Relaxed surfaces of BeSiN2 (P-4m2)

Miller indices refer to the conventional cell with roughly a = 2.9 Å, c = 4.1 Å. A slab's termination, or an adsorbate's site, needn't be the most stable one. Unless it was free, the lattice is the bulk crystal's, which may come from another functional.

A (112) slab (8 Be, 16 N and 8 Si atoms), relaxed in r2SCAN:
32
Lattice="4.0566 0 0 0 5.7139 0 0 0 23.7302" pbc="T T F"
N 3.114 1.446 6.837
N 3.102 4.263 6.899
Be 3.893 2.815 7.049
Si 3.865 0.031 7.093
Be 2.042 1.416 8.198
N 1.027 2.83 8.287
Si 2.04 4.237 8.258
N 1.07 5.682 8.257
N 3.065 1.387 9.731
Si 0.018 2.811 9.729
N 3.053 4.232 9.715
Be 0.008 5.668 9.751
Si 2.049 1.372 11.144
N 1.036 2.795 11.145
Be 2.049 4.227 11.147
N 1.032 5.662 11.155
N 3.06 1.353 12.576
Be 0.021 2.789 12.583
N 3.065 4.221 12.585
Si 0.021 5.644 12.586
Be 2.037 1.348 13.979
N 1.024 2.783 14.015
Si 2.046 4.204 14.001
N 1.036 5.628 14
N 3.056 4.185 15.443
N 3.099 1.333 15.473
Si 0.011 2.779 15.472
Be 0.014 5.6 15.532
Si 1.837 1.27 16.637
Be 1.864 4.2 16.682
N 1.074 2.752 16.831
N 1.085 5.569 16.893

A (001) slab (8 Be, 16 N and 8 Si atoms), relaxed in r2SCAN:
32
Lattice="4.0566 0 0 0 4.0566 0 0 0 29.8157" pbc="T T F"
Be 0 0 7.288
N 0.99 0.99 7.874
N 3.066 3.066 7.874
Si 2.028 0 8.867
Si 0 2.028 8.867
N 3.03 1.027 9.871
N 1.027 3.03 9.871
Be 0 0 10.883
Be 2.028 2.028 10.887
N 1.013 1.013 11.898
N 3.044 3.044 11.898
Si 2.028 0 12.896
Si 0 2.028 12.896
N 3.042 1.015 13.894
N 1.015 3.042 13.894
Be 0 0 14.908
Be 2.028 2.028 14.908
N 1.014 1.014 15.922
N 3.043 3.043 15.922
Si 2.028 0 16.92
Si 0 2.028 16.92
N 3.041 1.016 17.918
N 1.016 3.041 17.918
Be 0 0 18.929
Be 2.028 2.028 18.933
N 1.002 1.002 19.945
N 3.055 3.055 19.945
Si 2.028 0 20.949
Si 0 2.028 20.949
N 3.019 1.038 21.942
N 1.038 3.019 21.942
Be 2.028 2.028 22.528

A (100) slab (10 Be, 20 N and 10 Si atoms), relaxed in r2SCAN:
40
Lattice="2.8685 0 0 0 8.0479 0 0 0 28.0623" pbc="T T F"
Be 0 0.007 6.998
N 1.434 0.682 7.146
N 0 6.305 7.461
Si 1.434 5.791 8.115
Si 1.434 2.011 8.179
N 0 2.977 8.313
Be 0 3.984 9.645
N 1.434 5.071 9.667
N 1.434 1.09 9.842
Be 0 0.295 10.018
Si 1.434 6.092 11.089
N 0 7.087 11.104
Si 1.434 2.142 11.202
N 0 3.126 11.198
Be 0 0.109 12.623
N 1.434 1.116 12.636
Be 0 4.13 12.591
N 1.434 5.141 12.56
Si 1.434 6.137 13.994
N 0 7.135 14.011
Si 1.434 2.113 14.068
N 0 3.111 14.051
Be 0 4.133 15.439
N 1.434 5.14 15.427
Be 0 0.106 15.471
N 1.434 1.117 15.502
Si 1.434 6.166 16.86
N 0 7.15 16.865
Si 1.434 2.068 16.973
N 0 3.063 16.958
Be 0 4.319 18.044
N 1.434 5.114 18.221
N 1.434 1.047 18.396
Be 0 8.008 18.417
N 0 7.001 19.749
Si 1.434 1.767 19.948
Si 1.434 6.035 19.883
N 0 2.281 20.601
N 1.434 4.706 20.917
Be 0 4.031 21.064

A (113) slab (20 Be, 40 N and 20 Si atoms), relaxed in r2SCAN with the first 30 atoms held:
80
Lattice="7.5718 0 0 -2.1733 7.8167 0 0 0 24.908" pbc="T T F"
N 3.221 1.948 10.503
N 2.134 5.856 10.503
Si 4.838 1.345 10.776
Si 3.751 5.253 10.776
N 5.911 2.696 11.049
N 4.825 6.605 11.049
Be -0.035 2.096 11.335
Be -1.122 6.004 11.335
N 1.047 3.449 11.622
N -0.039 7.357 11.622
Si 2.664 2.846 11.895
Si 1.578 6.754 11.895
N 4.825 0.289 12.168
N 3.738 4.197 12.168
Be 5.364 3.597 12.454
Be 4.277 7.505 12.454
N -0.039 1.042 12.74
N -1.126 4.95 12.74
Si 1.578 0.439 13.013
Si 0.491 4.347 13.013
N 2.651 1.79 13.286
N 1.565 5.698 13.286
Be 4.277 1.189 13.573
Be 3.19 5.098 13.573
N 5.359 2.543 13.859
N 4.272 6.451 13.859
Si 6.976 1.94 14.132
Si 5.889 5.848 14.132
N 0.478 3.291 14.405
N -0.609 7.199 14.405
N 1.073 1.277 7.142
N 0.027 5.394 7.098
Be -1.866 7.767 7.138
Si 1.527 4.921 7.584
Si 2.658 0.933 7.68
N 3.808 2.067 7.673
N 2.777 5.978 7.67
Be 5.258 1.683 8.183
Be 4.19 5.519 8.164
N 6.439 2.789 8.302
N 5.38 6.733 8.262
Si 0.461 2.285 8.473
Si -0.53 6.102 8.493
N 1.594 3.59 8.719
N 0.519 7.49 8.83
Be 3.235 3.036 8.994
Be 2.179 6.916 9.016
N 5.405 0.44 9.373
N 4.321 4.361 9.375
Si 5.943 3.74 9.627
Si 4.846 7.69 9.688
N 0.534 1.204 9.913
N -0.574 5.1 9.932
Be 2.137 0.606 10.248
Be 1.046 4.506 10.224
Be 2.102 2.7 14.66
Be 1.016 6.604 14.683
N 4.272 0.135 14.976
N 3.166 4.037 14.994
Si 4.785 3.463 15.22
Si 3.702 7.326 15.283
N 6.941 0.883 15.532
N 5.876 4.778 15.536
Be 0.982 0.272 15.893
Be -0.098 4.209 15.913
N 2.105 1.624 16.078
N 1.023 5.525 16.19
Si 3.723 0.973 16.415
Si 2.665 4.997 16.432
N 3.764 6.251 16.602
Be 6.468 1.944 16.745
N 4.825 2.375 16.652
Be 5.348 5.918 16.728
Si 1.473 2.705 17.235
N -1.197 6.992 17.218
N -0.109 3.066 17.253
Si 0.408 6.717 17.317
N 3.627 0.076 17.807
Be 3.993 3.079 17.772
N 2.651 3.819 17.768
